Relaxed structures: Im-3m Na(110) on P2/c GdTaO4(001)

9 cells of Na(110) on 4 of GdTaO4(001), with [1-12] along [100]; the film is strained by +0.5% and +0.3% in the plane and −0.1% along its normal. The learned potential PET-MAD placed the film on the substrate, for up to three pairs of terminations. DFT then relaxed up to 6 Å on each side of the interface, with the rest of the substrate held and the rest of the film rigid, and the same atoms of each slab alone.

The strained slab of Im-3m Na(110) alone (Na36), relaxed in r2SCAN+rVV10:
36
Lattice="10.282 0 0 0 10.9234 0 0 0 22.4" pbc="T T F"
Na 0.253 0.226 6.796
Na 3.668 1.48 6.833
Na 7.14 2.619 6.8
Na 3.635 5.102 6.822
Na 7.112 6.226 6.81
Na 0.246 7.45 6.815
Na 3.64 8.725 6.81
Na 7.079 9.935 6.816
Na 0.259 3.855 6.853
Na 5.375 0.188 9.717
Na 8.806 1.389 9.718
Na 1.953 2.609 9.737
Na 5.379 3.835 9.71
Na 8.807 5.044 9.735
Na 1.944 6.259 9.73
Na 5.37 7.476 9.686
Na 8.796 8.681 9.696
Na 1.938 9.888 9.701
Na 0.23 0.185 12.653
Na 3.658 1.399 12.653
Na 7.085 2.612 12.653
Na 0.23 3.826 12.653
Na 3.658 5.04 12.653
Na 7.085 6.253 12.653
Na 0.23 7.467 12.653
Na 3.658 8.681 12.653
Na 7.085 9.895 12.653
Na 5.372 0.181 15.604
Na 8.799 1.395 15.604
Na 1.944 2.608 15.604
Na 5.372 3.822 15.604
Na 8.799 5.036 15.604
Na 1.944 6.249 15.604
Na 5.372 7.463 15.604
Na 8.799 8.677 15.604
Na 1.944 9.891 15.604
